Relaxed structures from a DFT study of the etch step HF(g) → F (on 3 Pd) + H (on 3 Pd) (HF breaking its H-F bond) on bare Pd(111)

They can include metastable forms and reference structures, such as a clean host or a free molecule. Learned potentials proposed many of the starting structures, and made any amorphous part.

A slab (FHPd64, net moment 25 μB), relaxed in r2SCAN+rVV10 with the first 32 atoms held:
66
Lattice="11.0037 0 0 -5.5019 9.5295 0 0 0 22.5" pbc="T T F"
Pd 0 1.589 6
Pd 2.751 1.589 6
Pd 5.503 1.589 6
Pd 8.254 1.589 6
Pd -1.375 3.971 6
Pd 1.375 3.971 6
Pd 4.127 3.971 6
Pd 6.878 3.971 6
Pd -2.751 6.354 6
Pd 0 6.354 6
Pd 2.751 6.354 6
Pd 5.503 6.354 6
Pd -4.127 8.736 6
Pd -1.376 8.736 6
Pd 1.375 8.736 6
Pd 4.127 8.736 6
Pd 1.375 0.794 8.246
Pd 4.127 0.794 8.246
Pd 6.878 0.794 8.246
Pd 9.629 0.794 8.246
Pd 0 3.177 8.246
Pd 2.751 3.177 8.246
Pd 5.503 3.177 8.246
Pd 8.254 3.177 8.246
Pd -1.375 5.559 8.246
Pd 1.375 5.559 8.246
Pd 4.127 5.559 8.246
Pd 6.878 5.559 8.246
Pd -2.751 7.942 8.246
Pd 0 7.942 8.246
Pd 2.751 7.942 8.246
Pd 5.503 7.942 8.246
Pd 0.003 0 10.476
Pd 2.752 0.001 10.473
Pd 5.503 0.001 10.477
Pd 8.255 0.001 10.474
Pd -1.373 2.383 10.474
Pd 1.379 2.383 10.474
Pd 4.131 2.382 10.477
Pd 6.878 2.382 10.477
Pd -2.748 4.765 10.474
Pd 0.003 4.765 10.475
Pd 2.753 4.766 10.474
Pd 5.504 4.765 10.474
Pd -4.123 7.148 10.475
Pd -1.373 7.145 10.471
Pd 1.377 7.148 10.473
Pd 4.129 7.148 10.475
Pd 0.005 1.589 12.728
Pd 2.753 1.587 12.728
Pd 5.508 1.599 12.735
Pd 8.261 1.589 12.726
Pd -1.37 3.972 12.727
Pd 1.379 3.972 12.727
Pd 4.128 3.977 12.726
Pd 6.885 3.978 12.727
Pd -2.745 6.355 12.73
Pd 0.003 6.355 12.731
Pd 2.753 6.355 12.728
Pd 5.506 6.356 12.729
Pd -4.121 8.736 12.731
Pd -1.375 8.73 12.727
Pd 1.38 8.733 12.728
Pd 4.13 8.736 12.729
H 5.165 0.125 14.82
F 5.383 0.866 15.353
